Relaxed structures: Fm-3m LaSb(100) on P4/mmm PdHg(101)

2 cells of LaSb(100) on 3 of PdHg(101), with [011] along [10-1]; the film is strained by +5.0% and −1.7% in the plane and −0.2% along its normal. The learned potential PET-MAD placed the film on the substrate, for up to three pairs of terminations. DFT then relaxed up to 6 Å on each side of the interface, with the rest of the substrate held and the rest of the film rigid, and the same atoms of each slab alone.

The interface (15 Hg, 8 La, 15 Pd and 8 Sb atoms), relaxed in r2SCAN+rVV10:
46
Lattice="0 4.8528 0 -9.0897 0 0 0 0 35.84" pbc="T T F"
Hg -7.582 4.413 6.888
Hg -4.552 4.413 6.888
Hg -1.522 4.413 6.888
Pd -6.067 2.018 7.162
Pd -3.037 2.018 7.162
Pd -0.007 2.018 7.162
Hg -7.579 1.539 9.422
Hg -4.549 1.539 9.422
Hg -1.519 1.539 9.422
Pd -6.061 3.997 9.404
Pd -3.031 3.997 9.404
Pd -0.001 3.997 9.404
Pd -6.06 1.069 11.752
Pd -3.03 1.069 11.752
Pd 0 1.069 11.752
Hg -7.575 3.496 11.752
Hg -4.545 3.496 11.752
Hg -1.515 3.496 11.752
Pd -3.031 2.994 13.974
Pd -9.052 3.005 14.051
Pd -6.096 3.006 14.052
Hg -7.574 0.583 14.19
Hg -4.558 0.584 14.194
Hg -1.502 0.584 14.193
Hg -4.511 2.828 16.33
Hg -1.548 2.829 16.327
Hg -7.575 2.719 16.491
Pd -3.031 0.381 16.639
Pd -9.062 0.317 16.704
Pd -6.088 0.317 16.708
Sb -7.583 4.586 19.043
Sb -3.039 4.581 19.224
La -5.304 2.136 19.279
La -0.774 2.136 19.278
La -7.584 4.636 22.406
La -3.039 4.637 22.437
Sb -5.321 2.216 22.464
Sb -0.758 2.215 22.464
La -5.307 2.227 25.706
La -0.762 2.227 25.706
Sb -7.589 4.653 25.659
Sb -3.045 4.653 25.659
La -7.581 4.661 28.805
La -3.037 4.661 28.805
Sb -5.315 2.229 28.968
Sb -0.77 2.229 28.968

The strained slab of Fm-3m LaSb(100) alone (8 La and 8 Sb atoms), relaxed in r2SCAN+rVV10:
16
Lattice="0 4.8528 0 -9.0897 0 0 0 0 23.04" pbc="T T F"
Sb -7.592 4.831 6.603
Sb -3.047 4.831 6.603
La -5.317 2.405 6.744
La -0.773 2.405 6.744
Sb -5.318 2.402 9.914
Sb -0.773 2.402 9.914
La -7.589 4.828 9.867
La -3.044 4.828 9.867
Sb -7.592 4.822 13.122
Sb -3.047 4.822 13.122
La -5.31 2.396 13.169
La -0.765 2.396 13.169
La -7.584 4.83 16.267
La -3.04 4.83 16.267
Sb -5.318 2.398 16.431
Sb -0.773 2.398 16.431
